Relaxed structures from a DFT study of one H2 molecule in amorphous GeS2

They can include metastable forms, forms that only their symmetry keeps from distorting, and reference structures, such as a clean host or a free molecule. Many lattices were held, and may come from another functional. Learned potentials proposed many of the starting structures, and made any amorphous part.

A cell of the film with one added H2 (34 Ge, 2 H and 68 S atoms), relaxed in r2SCAN+rVV10:
104
Lattice="13.929 0.1517 0.3745 0.147 13.489 0.2666 0.3714 0.2651 14.7419" pbc="T T T"
S 8.308 0.486 0.313
Ge 8.736 6.318 0.506
Ge 6.341 1.298 0.714
S 1.326 10.836 0.939
S 12.036 2.121 0.982
S 3.123 2.807 1.015
S 10.075 7.793 1.524
S 4.705 5.81 1.739
Ge 2.668 6.713 1.806
S 13.163 8.381 2.164
S 8.316 5.016 2.285
S 1.068 0.736 2.64
Ge 0.913 9.435 2.612
S 1.297 5.199 2.702
Ge 12.799 1.053 2.791
S 11.845 12.612 2.802
S 6.008 1.863 2.856
S 11.863 5.014 2.869
Ge 10.005 6.217 3.107
S 2.818 8.429 3.215
Ge 13.38 6.532 3.374
S 7.215 8.858 3.369
S 4.883 11.737 4.143
S 8.169 12.449 4.231
S 10.709 9.805 4.256
S 6.026 7.535 4.401
Ge 6.207 13.528 4.357
S 3.107 2.994 4.49
S 0.438 10.587 4.478
Ge 6.843 10.701 4.568
Ge 12.253 11.363 4.593
Ge 1.37 1.625 4.666
S 11.999 1.803 4.764
S 9.623 6.73 5.246
S 13.481 3.017 5.487
S 13.315 7.177 5.508
Ge 11.32 8.14 5.581
S 5.811 1.016 6.098
S 2.119 13.323 6.122
S 5.44 4.716 6.158
Ge 3.404 3.852 6.519
S 11.7 12.412 6.507
Ge 6.216 8.103 6.589
S 7.208 10.075 6.689
S 1.918 5.495 6.835
Ge 3.8 0.524 6.936
S 4.087 8.583 7.148
S 9.62 3.875 7.802
S 11.285 8.614 7.755
S 7.437 6.879 8.029
Ge 11.619 10.785 8.015
S 3.214 2.329 8.14
Ge 3.075 6.898 8.153
S 4.476 12.123 8.236
Ge 6.064 5.143 8.251
S 8.376 0.437 9.008
S 13.72 10.833 9.038
S 11.977 0.764 9.292
Ge 8.526 2.625 9.303
S 12.762 4.434 9.319
S 1.459 7.924 9.335
S 6.434 3.335 9.497
S 4.347 5.721 9.53
S 10.129 11.004 9.61
Ge 10.595 4.59 9.687
Ge 13.741 12.86 9.711
Ge 3.148 11.786 9.983
S 9.935 6.624 10.283
S 1.585 13.45 10.292
Ge 10.281 13.096 10.402
S 1.711 4.549 10.464
Ge 2.549 9.437 10.576
S 4.551 8.636 11
S 9.767 3.054 11.094
H 7.058 6.516 11.133
Ge 13.503 4.583 11.427
H 6.84 5.925 11.534
S 7.475 10.076 11.662
S 4.453 12.308 11.737
S 3.765 2.207 12.115
Ge 5.333 10.312 12.235
S 12.894 2.603 12.313
S 13.037 6.569 12.334
Ge 10.814 6.767 12.335
Ge 2.695 4.141 12.398
S 1.356 9.982 12.405
S 10.514 13.091 12.543
S 4.297 5.57 12.948
S 10.623 8.901 12.924
Ge 8.23 12.892 13.431
Ge 8.505 9.394 13.549
S 10.054 5.234 13.76
S 1.108 4.353 13.967
S 1.421 0.566 14.088
Ge 3.482 1.486 14.194
Ge 14.051 2.53 14.226
Ge 2.626 9.657 14.235
S 7.373 7.626 14.345
S 6.807 3.558 14.407
S 4.84 10.02 14.383
S 2.161 7.525 14.579
Ge 4.879 4.542 14.853
S 8.651 11.065 14.924
S 5.26 13.578 15.012

A cell of the film with one added H2 (34 Ge, 2 H and 68 S atoms), relaxed in r2SCAN+rVV10:
104
Lattice="13.929 0.1517 0.3745 0.147 13.489 0.2666 0.3714 0.2651 14.7419" pbc="T T T"
S 8.301 0.532 0.292
Ge 8.749 6.361 0.474
Ge 6.335 1.347 0.685
S 1.346 10.891 0.915
S 12.032 2.176 0.959
S 3.12 2.857 0.988
S 10.064 7.85 1.503
S 4.706 5.864 1.707
Ge 2.668 6.764 1.781
S 13.161 8.437 2.133
S 8.319 5.063 2.254
S 1.063 0.778 2.61
Ge 0.911 9.489 2.584
S 1.293 5.251 2.672
Ge 12.794 1.103 2.764
S 6 1.911 2.827
S 11.862 5.071 2.842
S 11.836 12.664 2.775
Ge 10.002 6.271 3.082
S 2.81 8.476 3.198
Ge 13.38 6.589 3.346
S 7.211 8.908 3.34
S 4.883 11.783 4.13
S 10.705 9.855 4.226
S 8.169 12.497 4.201
Ge 6.207 13.577 4.328
S 6.026 7.584 4.374
S 0.431 10.643 4.449
S 3.096 3.044 4.451
Ge 6.846 10.749 4.544
Ge 1.37 1.663 4.636
Ge 12.244 11.416 4.566
S 11.995 1.851 4.739
S 9.621 6.781 5.221
S 13.484 3.055 5.466
S 13.313 7.234 5.48
Ge 11.318 8.193 5.553
S 5.817 1.082 6.063
S 5.417 4.787 6.101
S 2.137 13.362 6.085
Ge 3.39 3.907 6.477
S 11.685 12.462 6.482
Ge 6.226 8.145 6.564
S 7.224 10.114 6.662
S 1.912 5.551 6.817
Ge 3.811 0.579 6.901
S 4.101 8.629 7.131
S 11.277 8.668 7.727
S 9.63 3.953 7.778
S 7.443 6.904 7.996
Ge 11.63 10.835 7.992
S 3.197 2.383 8.095
Ge 3.091 6.94 8.132
Ge 6.064 5.17 8.195
S 4.502 12.184 8.205
S 8.424 0.477 8.959
S 13.748 10.883 8.982
S 12.008 0.81 9.277
Ge 8.54 2.668 9.251
S 12.742 4.499 9.304
S 1.48 7.966 9.32
S 6.415 3.294 9.351
S 4.367 5.75 9.5
S 10.172 11.049 9.618
Ge 10.577 4.669 9.678
Ge 13.768 12.901 9.682
Ge 3.175 11.829 9.951
S 9.933 6.706 10.286
S 1.61 13.487 10.27
S 1.712 4.582 10.429
Ge 10.311 13.148 10.387
Ge 2.578 9.48 10.549
S 4.579 8.678 10.973
S 9.724 3.131 11.07
Ge 13.506 4.639 11.402
H 7.012 5.32 11.475
H 7.266 6.021 11.515
S 7.497 10.125 11.63
S 4.48 12.353 11.705
S 3.77 2.255 12.089
Ge 5.356 10.357 12.207
S 12.878 2.668 12.292
S 13.068 6.637 12.3
Ge 10.847 6.833 12.325
Ge 2.693 4.186 12.368
S 1.382 10.037 12.374
S 10.523 13.162 12.53
S 4.285 5.621 12.92
S 10.649 8.964 12.92
Ge 8.233 12.944 13.402
Ge 8.522 9.444 13.519
S 10.119 5.286 13.754
S 1.108 4.402 13.938
S 1.415 0.618 14.056
Ge 3.478 1.536 14.167
Ge 14.044 2.583 14.2
Ge 2.643 9.709 14.211
S 7.398 7.649 14.267
S 6.804 3.608 14.379
S 4.858 10.065 14.356
S 2.162 7.582 14.556
Ge 4.874 4.593 14.823
S 8.644 11.112 14.898
S 5.255 13.627 14.985

A cell of the film with one added H2 (34 Ge, 2 H and 68 S atoms), relaxed in r2SCAN+rVV10:
104
Lattice="13.929 0.1517 0.3745 0.147 13.489 0.2666 0.3714 0.2651 14.7419" pbc="T T T"
S 8.289 0.515 0.365
Ge 8.728 6.283 0.543
Ge 6.306 1.305 0.727
S 1.276 10.834 0.948
S 11.998 2.133 0.996
S 3.084 2.807 1.024
S 10.052 7.773 1.56
S 4.668 5.813 1.752
Ge 2.632 6.717 1.835
S 13.124 8.37 2.189
S 8.303 4.992 2.328
Ge 0.862 9.443 2.631
S 1 0.7 2.658
S 1.274 5.199 2.741
Ge 12.733 1.047 2.803
S 11.764 12.614 2.817
S 5.943 1.838 2.87
S 11.848 5.005 2.919
Ge 9.988 6.204 3.148
S 2.772 8.443 3.238
S 7.112 8.778 3.292
Ge 13.359 6.533 3.414
S 4.803 11.691 4.096
S 8.091 12.373 4.148
S 10.667 9.788 4.278
Ge 6.143 13.47 4.32
S 5.969 7.446 4.365
S 3.032 2.938 4.496
S 0.373 10.606 4.489
Ge 6.758 10.63 4.484
Ge 12.182 11.373 4.611
Ge 1.304 1.565 4.691
S 11.927 1.795 4.774
S 9.607 6.729 5.282
S 13.427 2.968 5.527
S 13.299 7.187 5.545
Ge 11.302 8.143 5.617
S 5.783 0.947 6.073
S 5.38 4.64 6.122
S 2.078 13.266 6.146
Ge 3.349 3.797 6.518
Ge 6.213 8.016 6.548
S 11.599 12.409 6.529
S 7.172 10.008 6.593
Ge 3.779 0.47 6.931
S 1.892 5.455 6.88
S 4.109 8.52 7.171
S 9.611 3.853 7.838
S 11.26 8.63 7.791
S 7.443 6.723 7.929
Ge 11.676 10.789 8.042
S 3.187 2.274 8.139
Ge 6.043 5.028 8.206
Ge 3.092 6.842 8.182
S 4.488 12.083 8.238
S 13.863 10.871 8.87
S 8.478 0.356 9.036
H 8.397 9.441 8.957
S 12.074 0.789 9.342
Ge 8.537 2.555 9.312
H 8.023 8.902 9.307
S 6.418 3.207 9.44
S 12.699 4.479 9.35
S 1.496 7.896 9.371
S 4.385 5.661 9.541
Ge 10.533 4.592 9.743
Ge 13.828 12.861 9.652
S 10.41 10.996 9.828
Ge 3.187 11.753 10.005
S 1.634 13.412 10.325
S 9.805 6.596 10.376
S 1.683 4.537 10.467
Ge 10.398 13.125 10.489
Ge 2.593 9.409 10.604
S 4.601 8.626 11.043
S 9.73 3.021 11.126
Ge 13.476 4.603 11.445
S 7.489 10.13 11.785
S 4.48 12.298 11.759
S 3.741 2.211 12.125
S 12.852 2.632 12.338
S 13.015 6.601 12.326
Ge 5.339 10.307 12.305
Ge 2.67 4.146 12.404
Ge 10.79 6.765 12.383
S 1.37 9.968 12.411
S 10.556 13.156 12.638
S 4.276 5.572 12.953
S 10.622 8.895 12.993
Ge 8.254 12.892 13.493
Ge 8.516 9.4 13.646
S 10.101 5.211 13.825
S 1.083 4.366 13.975
S 1.385 0.575 14.097
Ge 3.449 1.489 14.202
Ge 14.018 2.544 14.244
S 7.385 7.586 14.332
Ge 2.6 9.647 14.266
S 6.774 3.569 14.431
S 4.81 10.009 14.443
S 2.123 7.519 14.608
Ge 4.839 4.547 14.866
S 8.686 11.073 15.017
S 5.236 13.583 15.006

A cell of the film with one added H2 (34 Ge, 2 H and 68 S atoms), relaxed in r2SCAN+rVV10:
104
Lattice="14.9965 0.2922 0.1177 0.3114 13.8391 -0.1146 0.1406 -0.1104 13.7035" pbc="T T T"
S 11.944 0.331 0.221
S 3.331 3.668 0.44
Ge 11.662 5.262 0.372
S 12.533 10.402 0.506
Ge 1.743 1.665 0.591
S 1.526 9.995 0.657
S 6.21 5.584 0.771
S 8.563 1.943 0.909
S 9.638 5.531 1.205
S 3.214 13.881 1.23
Ge 12.352 12.392 1.421
Ge 14.944 4.859 1.494
Ge 10.385 0.919 1.703
S 15.056 2.67 1.945
Ge 4.837 4.362 2.023
S 4.996 8.926 2.046
Ge 9.318 3.589 2.22
S 12.965 5.525 2.185
Ge 6.023 7.013 2.516
S 14.312 12.629 2.491
S 1.45 5.645 2.625
S 10.479 12.756 2.575
S 6.102 12.29 2.703
S 5.178 2.298 2.779
S 8.404 9.322 2.827
S 14.204 8.829 2.901
S 11.082 2.542 3.072
Ge 6.38 10.173 3.275
S 7.919 7.496 3.635
S 4.612 5.757 3.732
S 8.01 4.346 3.842
Ge 14.239 10.867 3.856
Ge 0.305 7.017 3.984
Ge 6.702 2.646 4.377
S 7.869 0.768 4.552
Ge 6.592 13.07 4.749
S 12.298 11.088 4.897
S 1.003 11.104 4.951
S 12.092 7.253 5.224
S 2.001 7.649 5.282
S 13.851 6.31 5.543
S 6.062 10.045 5.497
S 4.694 13.692 5.748
S 7.55 11.411 5.894
Ge 12.338 9.284 6.196
S 1.351 1.27 6.281
S 5.912 3.362 6.337
Ge 1.03 9.359 6.317
S 12.89 2.533 6.649
S 9.483 3.051 6.564
S 10.36 9.816 7.085
S 2.742 4.511 7.219
Ge 7.562 2.601 7.631
S 9.303 6.308 7.604
S 14.12 9.26 7.572
S 2.559 10.164 7.691
Ge 14.566 1.537 7.771
Ge 11.08 2.307 7.914
Ge 5.112 0.052 7.98
Ge 2.253 2.45 7.952
S 7.304 0.455 8.149
S 14.374 13.239 8.056
S 10.475 0.273 8.515
Ge 9.825 8.264 8.559
S 4.574 7.214 8.871
S 5.325 11.972 9.005
S 3.992 1.619 9.094
Ge 3 5.645 9.114
Ge 2.859 8.601 9.25
S 0.465 2.452 9.293
Ge 9.251 5.028 9.426
S 1.271 7.029 9.451
S 7.893 8.864 9.454
Ge 12.642 13.481 9.492
S 7.466 3.709 9.564
S 11.227 3.88 9.589
H 2.415 12.756 9.613
H 1.893 13.278 9.733
S 11.593 7.967 9.864
Ge 14.77 11.198 10.305
S 12.364 11.458 10.251
S 8.652 12.307 10.733
S 12.947 1.361 10.829
S 3.296 4.175 10.776
S 3.052 9.977 10.989
Ge 6.401 12.437 10.977
Ge 8.246 10.171 11.233
S 9.008 5.863 11.481
Ge 10.912 2.301 11.585
Ge 10.518 7.491 11.734
S 14.848 8.915 11.951
S 6.208 10.454 12.056
S 5.37 0.328 12.181
S 1.818 1.286 12.173
S 15.033 12.514 12.306
Ge 2.017 8.73 12.505
Ge 3.505 13.181 12.554
Ge 2.558 5.098 12.678
S 9.575 9.238 12.745
S 0.369 4.898 12.877
S 3.486 7.087 12.944
S 12.466 3.387 13.004
S 12.222 7.087 13.069
Ge 14.734 10.674 13.419

A cell of the film with one added H2 (34 Ge, 2 H and 68 S atoms), relaxed in r2SCAN+rVV10:
104
Lattice="14.9965 0.2922 0.1177 0.3114 13.8391 -0.1146 0.1406 -0.1104 13.7035" pbc="T T T"
S 11.96 0.33 0.221
Ge 11.652 5.265 0.364
S 3.309 3.676 0.458
S 12.543 10.403 0.5
Ge 1.7 1.642 0.555
S 1.532 10.001 0.648
S 6.185 5.646 0.81
S 8.578 1.922 0.909
S 9.625 5.527 1.193
S 3.164 13.85 1.184
Ge 12.372 12.391 1.421
Ge 14.94 4.86 1.477
Ge 10.405 0.917 1.707
S 15.028 2.665 1.916
Ge 4.833 4.355 2.018
Ge 9.32 3.583 2.209
S 12.963 5.53 2.171
S 4.897 8.915 2.17
S 14.334 12.623 2.485
S 1.444 5.628 2.625
Ge 5.964 7.013 2.592
S 10.502 12.755 2.58
S 5.213 2.278 2.722
S 6.05 12.278 2.748
S 14.216 8.824 2.891
S 8.334 9.316 2.857
S 11.089 2.551 3.07
Ge 6.32 10.168 3.344
S 7.871 7.494 3.69
S 8.008 4.333 3.832
S 4.589 5.692 3.775
Ge 14.257 10.861 3.85
Ge 0.303 7.007 3.979
Ge 6.704 2.627 4.35
S 7.866 0.749 4.55
Ge 6.579 13.069 4.778
S 1.019 11.094 4.946
S 12.318 11.09 4.893
S 12.09 7.26 5.212
S 1.999 7.633 5.282
S 13.842 6.305 5.533
S 6.044 10.058 5.571
S 4.685 13.703 5.775
S 7.543 11.421 5.931
Ge 12.347 9.286 6.191
S 1.342 1.312 6.277
S 5.903 3.344 6.307
Ge 1.036 9.349 6.314
S 9.482 3.042 6.543
S 12.882 2.525 6.631
S 10.37 9.828 7.077
S 2.817 4.511 7.233
Ge 7.557 2.603 7.607
S 9.311 6.322 7.583
S 14.126 9.253 7.57
S 2.563 10.163 7.685
Ge 14.566 1.578 7.776
Ge 11.074 2.298 7.898
Ge 5.101 0.051 8.006
Ge 2.25 2.471 7.958
S 14.435 13.272 8.097
S 7.293 0.469 8.172
S 10.494 0.253 8.486
Ge 9.832 8.273 8.546
S 4.599 7.228 8.878
S 5.33 11.961 9.016
Ge 3.036 5.651 9.13
S 3.901 1.536 9.151
Ge 2.874 8.604 9.245
S 0.445 2.539 9.274
Ge 9.248 5.036 9.399
S 1.294 7.023 9.447
S 7.905 8.873 9.448
S 7.447 3.74 9.519
Ge 12.657 13.486 9.486
S 11.213 3.871 9.572
S 11.599 7.965 9.851
S 12.381 11.459 10.236
Ge 14.786 11.206 10.298
S 12.93 1.374 10.825
S 3.331 4.183 10.79
S 8.649 12.31 10.752
S 3.054 9.985 10.982
Ge 6.397 12.418 10.988
Ge 8.257 10.169 11.236
S 9.011 5.86 11.461
Ge 10.89 2.305 11.579
Ge 10.522 7.488 11.719
S 14.858 8.919 11.939
S 1.806 1.303 12.134
S 6.215 10.429 12.057
S 5.352 0.299 12.198
S 15.035 12.521 12.3
H 6.655 3.612 12.517
Ge 2.025 8.733 12.498
Ge 3.466 13.174 12.505
H 6.516 2.882 12.583
Ge 2.573 5.105 12.685
S 9.591 9.235 12.739
S 0.378 4.913 12.865
S 12.45 3.389 12.992
S 3.496 7.097 12.952
S 12.224 7.083 13.057
Ge 14.742 10.676 13.409

A cell of the film with one added H2 (34 Ge, 2 H and 68 S atoms), relaxed in r2SCAN+rVV10:
104
Lattice="14.9965 0.2922 0.1177 0.3114 13.8391 -0.1146 0.1406 -0.1104 13.7035" pbc="T T T"
S 11.938 0.343 0.263
S 3.338 3.672 0.429
Ge 11.654 5.274 0.369
Ge 1.746 1.662 0.533
S 12.53 10.428 0.542
H 8.582 12.453 0.518
S 1.529 10.002 0.671
S 6.209 5.592 0.785
S 8.576 1.948 0.965
S 3.226 13.872 1.148
S 9.637 5.552 1.22
Ge 14.95 4.853 1.473
Ge 12.381 12.416 1.474
Ge 10.41 0.949 1.768
S 15.062 2.657 1.9
Ge 4.828 4.366 2.026
S 4.973 8.928 2.058
Ge 9.322 3.617 2.25
S 12.979 5.533 2.168
Ge 6.007 7.019 2.529
S 14.363 12.62 2.505
S 1.454 5.625 2.62
S 6.071 12.292 2.711
S 10.565 12.813 2.708
S 5.17 2.303 2.781
S 8.381 9.333 2.843
S 14.216 8.818 2.905
S 11.101 2.599 3.105
Ge 6.355 10.177 3.289
S 4.6 5.755 3.74
S 7.9 7.507 3.653
S 7.998 4.358 3.868
Ge 14.265 10.854 3.866
Ge 0.311 6.998 3.981
Ge 6.688 2.651 4.383
S 7.846 0.766 4.559
Ge 6.56 13.077 4.754
S 12.322 11.074 4.908
S 1.02 11.083 4.97
S 12.096 7.231 5.214
S 2 7.63 5.29
S 13.854 6.286 5.534
S 6.029 10.051 5.508
S 4.66 13.715 5.736
S 7.511 11.421 5.909
Ge 12.342 9.259 6.193
S 1.32 1.313 6.267
S 5.9 3.362 6.348
Ge 1.025 9.334 6.332
S 12.863 2.508 6.631
S 9.469 3.02 6.565
S 10.351 9.784 7.06
S 2.776 4.524 7.219
Ge 7.548 2.589 7.638
S 9.313 6.265 7.587
S 14.114 9.231 7.582
S 2.542 10.162 7.704
Ge 14.551 1.567 7.775
Ge 11.067 2.28 7.913
Ge 2.226 2.478 7.944
Ge 5.066 0.052 7.971
S 7.263 0.447 8.15
S 14.429 13.262 8.103
S 10.488 0.238 8.508
Ge 9.826 8.227 8.532
S 4.579 7.231 8.87
S 5.273 11.959 8.973
S 3.891 1.551 9.123
Ge 3.014 5.656 9.119
S 0.427 2.534 9.27
Ge 2.86 8.608 9.264
Ge 9.253 5.007 9.424
S 7.889 8.801 9.431
S 1.279 7.029 9.469
Ge 12.657 13.472 9.501
S 7.465 3.692 9.573
S 11.22 3.848 9.59
S 11.597 7.937 9.837
Ge 14.785 11.198 10.33
S 12.38 11.447 10.253
S 8.638 12.263 10.588
S 12.935 1.355 10.847
S 3.322 4.186 10.773
Ge 6.399 12.416 10.91
S 3.044 9.988 11.001
Ge 8.246 10.149 11.177
S 9.023 5.846 11.479
Ge 10.895 2.287 11.597
Ge 10.522 7.488 11.714
S 14.844 8.928 11.969
S 6.218 10.446 12.014
S 5.406 0.319 12.122
S 1.832 1.313 12.111
S 15.032 12.525 12.326
Ge 2.016 8.738 12.519
Ge 3.518 13.202 12.468
Ge 2.571 5.106 12.671
S 9.59 9.255 12.697
S 0.38 4.91 12.861
S 12.45 3.396 12.999
S 3.49 7.097 12.951
S 12.214 7.101 13.071
Ge 14.733 10.687 13.443
H 8.589 12.592 13.529

A cell of the film with one added H2 (34 Ge, 2 H and 68 S atoms), relaxed in r2SCAN+rVV10:
104
Lattice="14.9965 0.2922 0.1177 0.3114 13.8391 -0.1146 0.1406 -0.1104 13.7035" pbc="T T T"
S 11.929 0.329 0.217
S 3.329 3.667 0.439
Ge 11.658 5.251 0.379
Ge 1.734 1.655 0.545
S 12.534 10.4 0.489
S 1.525 9.983 0.655
S 6.207 5.574 0.779
S 8.542 1.93 0.911
S 9.632 5.515 1.211
S 3.21 13.861 1.155
Ge 12.346 12.385 1.411
Ge 14.945 4.844 1.504
Ge 10.365 0.906 1.7
S 15.055 2.647 1.917
Ge 4.83 4.352 2.028
S 4.987 8.918 2.056
Ge 9.3 3.575 2.225
S 12.962 5.498 2.195
Ge 6.014 7.005 2.522
S 14.301 12.619 2.489
S 10.465 12.735 2.558
S 1.442 5.616 2.657
S 6.083 12.278 2.721
S 5.162 2.286 2.785
S 14.2 8.816 2.9
S 8.393 9.314 2.85
S 11.062 2.524 3.075
Ge 6.367 10.162 3.293
S 4.603 5.747 3.736
S 7.906 7.486 3.651
S 7.991 4.334 3.845
Ge 14.23 10.856 3.855
Ge 0.295 7.008 3.994
Ge 6.686 2.631 4.383
S 7.859 0.756 4.559
Ge 6.582 13.06 4.764
S 0.994 11.102 4.947
S 12.291 11.08 4.901
S 12.084 7.255 5.236
S 1.993 7.65 5.287
S 6.048 10.037 5.516
S 13.84 6.309 5.557
S 4.687 13.69 5.764
S 7.538 11.401 5.91
S 1.337 1.329 6.243
Ge 12.334 9.285 6.211
S 5.899 3.349 6.343
Ge 1.029 9.363 6.322
S 12.87 2.533 6.627
S 9.47 3.046 6.561
S 10.356 9.822 7.101
S 2.797 4.526 7.222
Ge 7.555 2.601 7.638
S 9.315 6.317 7.616
S 14.121 9.262 7.583
Ge 14.565 1.577 7.749
S 2.568 10.182 7.68
Ge 11.068 2.289 7.9
Ge 2.248 2.475 7.934
Ge 5.103 0.044 7.995
S 14.438 13.27 8.072
S 7.295 0.46 8.17
S 10.499 0.241 8.486
Ge 9.817 8.274 8.58
S 4.604 7.233 8.873
S 5.34 11.965 9.022
S 3.899 1.538 9.126
Ge 3.026 5.667 9.119
Ge 2.891 8.625 9.24
S 0.45 2.517 9.257
Ge 9.245 5.024 9.428
S 1.301 7.059 9.436
S 7.884 8.863 9.477
Ge 12.672 13.485 9.476
S 7.442 3.729 9.558
S 11.2 3.847 9.585
H 13.785 5.806 9.944
S 11.585 8.003 9.887
S 12.399 11.463 10.237
Ge 14.802 11.215 10.307
H 13.788 5.427 10.586
S 8.675 12.298 10.742
S 12.947 1.372 10.816
S 3.295 4.186 10.773
S 3.064 9.992 10.989
Ge 6.426 12.449 10.981
Ge 8.248 10.169 11.257
S 9.025 5.848 11.49
Ge 10.905 2.28 11.588
Ge 10.521 7.489 11.751
S 14.856 8.926 11.931
S 1.82 1.319 12.122
S 6.218 10.48 12.086
S 5.393 0.357 12.157
S 15.045 12.525 12.316
Ge 2.023 8.733 12.494
Ge 3.516 13.212 12.472
Ge 2.569 5.105 12.682
S 9.557 9.22 12.774
S 0.378 4.928 12.899
S 3.498 7.095 12.936
S 12.466 3.397 12.98
S 12.214 7.092 13.105
Ge 14.74 10.676 13.414

A cell of the film with one added H2 (34 Ge, 2 H and 68 S atoms), relaxed in r2SCAN+rVV10:
104
Lattice="14.9965 0.2922 0.1177 0.3114 13.8391 -0.1146 0.1406 -0.1104 13.7035" pbc="T T T"
S 11.92 0.276 0.222
Ge 11.65 5.209 0.389
S 3.319 3.632 0.462
S 12.566 10.363 0.487
Ge 1.72 1.631 0.554
S 1.553 9.981 0.661
S 6.163 5.575 0.832
S 8.526 1.869 0.926
S 9.614 5.457 1.206
S 3.174 13.82 1.159
Ge 12.345 12.339 1.423
Ge 14.93 4.817 1.508
Ge 10.357 0.851 1.705
S 15.04 2.62 1.927
Ge 4.809 4.313 2.066
Ge 9.291 3.518 2.229
S 12.951 5.474 2.204
H 10.715 8.16 2.17
S 4.84 8.864 2.161
H 11.324 8.373 2.544
S 14.299 12.59 2.504
Ge 5.942 6.981 2.591
S 10.461 12.681 2.566
S 1.439 5.584 2.655
S 5.162 2.241 2.796
S 5.958 12.258 2.783
S 14.231 8.787 2.906
S 8.25 9.353 2.884
S 11.053 2.47 3.081
Ge 6.218 10.142 3.364
S 7.846 7.498 3.677
S 4.584 5.669 3.807
S 7.99 4.287 3.852
Ge 14.242 10.827 3.866
Ge 0.31 6.973 4.008
Ge 6.682 2.586 4.398
S 7.831 0.695 4.58
Ge 6.529 13.027 4.811
S 12.293 11.03 4.898
S 1.002 11.067 4.963
S 12.095 7.195 5.263
S 2 7.611 5.313
S 13.864 6.269 5.574
S 5.944 10.023 5.592
S 4.654 13.672 5.83
S 7.471 11.355 5.951
Ge 12.331 9.237 6.214
S 1.332 1.296 6.274
Ge 1.025 9.326 6.337
S 5.903 3.313 6.36
S 12.868 2.511 6.638
S 9.47 3.01 6.573
S 10.35 9.782 7.097
S 2.809 4.477 7.243
S 9.273 6.293 7.625
S 14.114 9.235 7.593
Ge 7.559 2.562 7.653
S 2.548 10.148 7.708
Ge 14.555 1.558 7.77
Ge 11.073 2.277 7.92
Ge 5.404 13.853 7.936
Ge 2.243 2.437 7.968
S 14.426 13.251 8.083
S 7.287 0.424 8.197
S 10.492 0.232 8.508
Ge 9.809 8.244 8.586
S 4.593 7.198 8.861
Ge 3.032 5.623 9.134
S 5.343 11.932 9.075
S 3.876 1.496 9.183
S 0.433 2.506 9.278
Ge 2.875 8.579 9.254
Ge 9.246 5.001 9.436
S 1.294 6.999 9.459
S 7.892 8.85 9.505
Ge 12.665 13.459 9.49
S 7.465 3.676 9.58
S 11.222 3.852 9.593
S 11.586 7.946 9.878
Ge 14.802 11.19 10.314
S 12.398 11.436 10.253
S 12.943 1.343 10.835
S 3.315 4.159 10.801
S 8.685 12.278 10.782
S 3.092 9.946 10.998
Ge 6.434 12.418 11.03
Ge 8.269 10.146 11.291
S 9.004 5.833 11.491
Ge 10.907 2.273 11.597
Ge 10.525 7.449 11.75
S 14.875 8.91 11.948
S 1.814 1.305 12.129
S 6.243 10.448 12.135
S 5.392 0.326 12.199
S 15.056 12.51 12.315
Ge 2.043 8.708 12.512
Ge 3.499 13.191 12.472
Ge 2.561 5.074 12.702
S 9.594 9.187 12.79
S 0.369 4.89 12.898
S 12.461 3.334 13.026
S 3.497 7.059 12.969
S 12.239 7.015 13.061
Ge 14.766 10.666 13.422

A cell of the film with one added H2 (34 Ge, 2 H and 68 S atoms), relaxed in r2SCAN+rVV10:
104
Lattice="14.9965 0.2922 0.1177 0.3114 13.8391 -0.1146 0.1406 -0.1104 13.7035" pbc="T T T"
S 11.839 0.281 0.114
S 3.305 3.694 0.419
Ge 11.651 5.263 0.358
Ge 1.706 1.696 0.525
S 12.54 10.391 0.465
S 1.529 9.99 0.642
S 6.187 5.579 0.754
S 8.475 1.922 0.854
S 2.851 0.049 1.25
S 9.614 5.496 1.169
Ge 12.308 12.382 1.36
Ge 14.936 4.907 1.481
Ge 10.292 0.865 1.608
S 15.044 2.711 1.907
Ge 4.812 4.359 2.01
S 4.967 8.923 2.033
Ge 9.278 3.547 2.169
S 12.949 5.542 2.174
S 14.263 12.681 2.431
Ge 5.998 7.011 2.496
S 10.413 12.704 2.492
S 1.419 5.697 2.636
S 6.048 12.285 2.704
S 5.132 2.291 2.767
S 8.374 9.324 2.819
S 14.185 8.907 2.894
S 11.031 2.458 2.984
Ge 6.346 10.168 3.27
S 7.894 7.492 3.618
S 4.595 5.753 3.719
S 7.982 4.32 3.797
Ge 14.229 10.951 3.839
Ge 0.276 7.09 3.981
Ge 6.671 2.631 4.355
S 7.839 0.754 4.536
H 11.401 4.729 4.558
Ge 6.556 13.065 4.746
H 10.743 4.928 4.849
S 1.02 11.18 4.901
S 12.316 11.227 4.919
S 12.076 7.436 5.227
S 1.982 7.715 5.27
S 13.797 6.427 5.545
S 6.032 10.037 5.493
S 4.666 13.705 5.748
S 7.516 11.406 5.887
S 1.323 1.376 6.215
Ge 12.354 9.434 6.228
S 5.891 3.364 6.313
Ge 1.043 9.45 6.293
S 9.449 3.058 6.538
S 12.857 2.569 6.588
S 10.374 9.928 7.133
S 2.817 4.565 7.195
Ge 7.54 2.62 7.618
S 9.32 6.37 7.574
S 14.148 9.386 7.583
Ge 14.552 1.629 7.722
S 2.59 10.239 7.659
Ge 11.065 2.331 7.874
Ge 2.236 2.522 7.903
Ge 5.08 0.07 7.98
S 14.44 13.323 8.049
S 7.272 0.484 8.16
S 10.496 0.285 8.471
Ge 9.841 8.321 8.552
S 4.595 7.274 8.857
S 5.325 11.987 9.004
S 3.865 1.557 9.108
Ge 3.021 5.705 9.094
S 0.431 2.593 9.218
Ge 2.878 8.664 9.212
Ge 9.247 5.073 9.386
S 1.287 7.091 9.393
S 7.447 3.771 9.526
S 11.214 3.908 9.545
S 7.904 8.897 9.452
Ge 12.674 13.526 9.453
S 11.604 7.999 9.859
S 12.411 11.507 10.228
Ge 14.816 11.264 10.311
S 3.28 4.22 10.747
S 8.655 12.342 10.725
S 12.948 1.416 10.79
S 3.062 10.027 10.965
Ge 6.402 12.469 10.966
Ge 8.253 10.208 11.232
S 9.01 5.89 11.45
Ge 10.912 2.34 11.557
Ge 10.518 7.517 11.721
S 14.858 8.971 11.901
S 5.359 0.369 12.149
S 1.788 1.357 12.101
S 6.217 10.491 12.058
S 15.043 12.561 12.333
Ge 2.026 8.765 12.468
Ge 3.47 13.238 12.453
Ge 2.556 5.14 12.657
S 9.579 9.264 12.738
S 0.365 4.977 12.87
S 3.501 7.123 12.896
S 12.476 3.409 12.973
S 12.204 7.103 13.077
Ge 14.744 10.701 13.41
